Relaxed crystal structures

Ni2MnTe3 (P21/m), relaxed in r2SCAN+rVV10:
{"group": "P2_1/m", "cell": {"a": 7.312, "b": 3.778, "c": 9.917, "beta": 105.44}, "sites": [["Ni", "2e", 0.0424, 0.25, 0.4264], ["Ni", "2e", 0.5994, 0.25, 0.0917], ["Mn", "2e", 0.203, 0.25, 0.7026], ["Te", "2e", 0.5765, 0.25, 0.8357], ["Te", "2e", 0.7296, 0.25, 0.5002], ["Te", "2e", 0.9558, 0.25, 0.1647]]}

Ni2MnTe3 (Pmmn), relaxed in r2SCAN+rVV10:
{"group": "Pmmn", "origin": 2, "cell": {"a": 3.778, "b": 11.572, "c": 6.18}, "sites": [["Mn", "2b", 0.25, 0.75, 0.014], ["Ni", "4e", 0.25, 0.4121, -0.0045], ["Te", "2a", 0.25, 0.25, 0.2822], ["Te", "4e", 0.25, 0.5686, 0.272]]}

Mn2Ga2Se5 (P-3m1), relaxed in r2SCAN+rVV10:
{"group": "P-3m1", "cell": {"a": 3.856, "c": 15.985}, "sites": [["Mn", "2d", "1/3", "2/3", 0.0983], ["Ga", "2d", "1/3", "2/3", 0.6702], ["Se", "1a", 0, 0, 0], ["Se", "2d", "1/3", "2/3", 0.3979], ["Se", "2d", "1/3", "2/3", 0.8153]]}

DyFeB (P4/nmm), relaxed in r2SCAN+rVV10:
{"group": "P4/nmm", "origin": 2, "cell": {"a": 3.422, "c": 7.945}, "sites": [["Dy", "2c", 0.25, 0.25, 0.3091], ["Fe", "2a", 0.75, 0.25, 0], ["B", "2c", 0.25, 0.25, 0.8486]]}
